Relaxed point defects in Mg4Al15Si13N35 (P3m1)

Each is one defect in a periodic cell, named by the atoms that it adds and removes. Nearby atoms may have rearranged, and its site needn't be the most stable one. Unless it was free, the lattice is the bulk crystal's, which may come from another functional.

One interstitial He atom (Al15HeMg4N35Si13), relaxed in r2SCAN with the lattice free:
68
Lattice="-4.6194 -8.0012 0 -9.2391 0.0002 0.0001 0.0001 -0.0001 -9.7927" pbc="T T T"
N -9.239 -5.28 -9.654
N -4.619 -2.613 -9.721
Si -10.781 -6.17 -9.21
Si -7.697 -6.17 -9.21
Si -9.239 -3.499 -9.21
Si -6.231 -3.543 -9.225
Si -3.007 -3.543 -9.225
Si -4.619 -0.752 -9.225
N -10.862 -6.217 -7.507
N -7.615 -6.217 -7.507
N -6.263 -3.562 -7.511
N -2.975 -3.562 -7.512
N -9.239 -3.405 -7.507
N -4.619 -0.714 -7.511
N -4.619 -6.291 -7.133
N -7.805 -0.773 -7.132
N -1.434 -0.773 -7.133
Al -10.852 -7.947 -6.839
Al -7.625 -7.947 -6.839
Al -6.122 -5.344 -6.839
Al -3.116 -5.344 -6.839
Mg -4.619 -2.613 -6.751
Al -7.736 -2.549 -6.839
Al -1.503 -2.549 -6.839
Si -4.619 -7.947 -6.729
Mg -9.239 -5.28 -6.729
N -10.752 -7.928 -4.94
N -7.726 -7.928 -4.94
N -6.188 -5.266 -4.94
N -3.05 -5.266 -4.94
N -7.701 -2.645 -4.94
N -1.537 -2.645 -4.94
N -4.619 -7.947 -4.796
N -9.239 -5.28 -4.59
N -4.619 -2.613 -4.6
Al -10.825 -6.196 -4.301
Al -7.652 -6.196 -4.301
Al -4.619 -6.131 -4.333
Al -6.22 -3.537 -4.295
Al -3.018 -3.537 -4.295
Al -9.239 -3.448 -4.301
Al -7.666 -0.854 -4.334
Al -1.573 -0.854 -4.333
Al -4.619 -0.764 -4.295
N -11.047 -6.324 -2.4
N -7.431 -6.324 -2.4
N -4.619 -5.76 -2.425
N -6.436 -3.661 -2.393
N -2.803 -3.661 -2.393
N -9.239 -3.192 -2.4
N -7.345 -1.039 -2.426
N -1.894 -1.039 -2.425
N -4.62 -0.515 -2.393
Mg -4.619 -2.613 -2.107
Mg -9.239 -5.28 -2.016
Si -10.804 -7.952 -1.807
Si -7.674 -7.952 -1.807
Si -6.142 -5.299 -1.807
Si -3.097 -5.299 -1.807
Si -7.707 -2.588 -1.807
Si -1.531 -2.588 -1.807
He -4.631 -7.937 -0.098
N -10.608 -7.81 -0.076
N -7.87 -7.81 -0.076
N -12.114 -5.2 -0.076
N -6.363 -5.2 -0.076
N -10.746 -2.829 -0.076
N -7.732 -2.829 -0.076
